Relaxed structures from a DFT study of the aqueous cleavage of the Si-N bond of Si(NHSiH3)3-NH2 (a cluster model of silicon nitride) by two HF; 3 further explicit waters, its parts already together

They can include metastable forms and fragments. Learned potentials proposed many of the starting structures.

The reactants' complex (2 F, 22 H, 4 N, 3 O and 4 Si atoms, singlet), relaxed in B3LYP-D4 in a continuum of water:
35
pbc="F F F"
Si 1.187 3.203 -0.466
N 1.469 1.602 -1.079
Si 0.49 0.242 -0.789
N -0.12 -0.405 -2.234
Si -0.125 0.358 -3.793
N -0.722 0.594 0.345
Si -2.427 0.709 0.054
N 1.535 -1.041 -0.014
F -1.35 -3.075 -1.598
F -0.172 -3.118 0.404
O -1.422 -2.25 2.569
O 2.347 -0.001 2.486
O -0.248 0.094 3.288
H 2.24 4.079 -1.033
H 1.259 3.254 1.016
H -0.147 3.714 -0.871
H 2.308 1.486 -1.65
H -0.589 -1.317 -2.18
H 1.25 0.547 -4.323
H -0.772 1.693 -3.748
H -0.882 -0.524 -4.713
H -0.459 0.641 1.336
H -2.683 1.487 -1.182
H -3.082 -0.616 -0.1
H -3.038 1.399 1.215
H 0.976 -1.91 0.171
H 2.336 -1.306 -0.599
H -0.984 -2.577 1.743
H -0.837 -3.117 -0.698
H -0.7 -0.769 3.093
H -2.348 -2.107 2.324
H 1.918 -0.716 0.907
H 2.852 -0.613 3.042
H 1.441 0.027 2.885
H -0.503 0.334 4.191

The products' complex (2 F, 22 H, 4 N, 3 O and 4 Si atoms, singlet), relaxed in B3LYP-D4 in a continuum of water:
35
pbc="F F F"
Si 3.037 -1.15 0.18
N 1.787 -0.531 -0.848
Si 0.107 -1.07 -0.822
N -1.117 0.017 -0.233
Si -2.072 1.095 -1.168
N -0.288 -2.673 -1.374
Si -0.723 -3.142 -2.969
N -0.381 3.292 1.433
F 0.38 -1.69 0.82
F -0.14 -0.456 -2.441
O 0.092 -0.576 3.243
O -1.751 1.406 2.974
O 1.694 2.226 -0.103
H 4.337 -0.698 -0.387
H 3.084 -2.634 0.267
H 2.939 -0.616 1.561
H 1.727 2.689 -0.954
H -1.298 0.011 0.767
H -2.993 1.792 -0.227
H -1.288 2.151 -1.865
H -2.914 0.428 -2.197
H -0.259 -3.414 -0.677
H 0.335 -2.889 -3.984
H -1.965 -2.496 -3.473
H -0.97 -4.611 -2.948
H 2.113 -0.28 -1.782
H -0.911 2.567 1.982
H 0.048 3.96 2.082
H 0.21 -1.006 2.365
H 0.371 2.846 0.848
H -2.53 1.044 2.524
H 1.668 1.262 -0.343
H -1.03 3.802 0.825
H -0.166 -1.293 3.842
H -1.132 0.639 3.082

An intermediate (2 F, 22 H, 4 N, 3 O and 4 Si atoms, singlet), relaxed in B3LYP-D4 in a continuum of water:
35
pbc="F F F"
Si -1.071 0.839 -2.856
N -1.266 0.314 -1.204
Si -0.36 1.028 0.142
N -0.849 2.569 0.778
Si -0.275 4.117 0.277
N 0.992 0.145 0.771
Si 2.637 0.336 0.291
N -1.569 0.109 1.43
F -1.55 -2.771 1.102
F 0.696 1.832 -0.992
O -0.725 -2.383 -1.075
O 1.767 -3.017 -0.552
O 0.944 -2.853 2.062
H -2.132 0.157 -3.644
H -1.233 2.3 -3.062
H 0.244 0.421 -3.395
H -2.24 0.084 -0.993
H -1.522 2.594 1.542
H -0.584 4.439 -1.141
H -0.963 5.128 1.126
H 1.189 4.301 0.462
H 0.836 -0.593 1.454
H 2.906 0.004 -1.132
H 3.447 -0.59 1.127
H 3.155 1.711 0.524
H 1.615 -3.042 0.426
H -1.572 -0.921 1.341
H -2.544 0.411 1.335
H -1.152 -2.604 -0.049
H -0.825 -1.382 -1.188
H 0.26 -2.594 -0.994
H 1.973 -3.93 -0.805
H -1.3 0.316 2.397
H 1.085 -3.595 2.669
H -0.015 -2.883 1.825
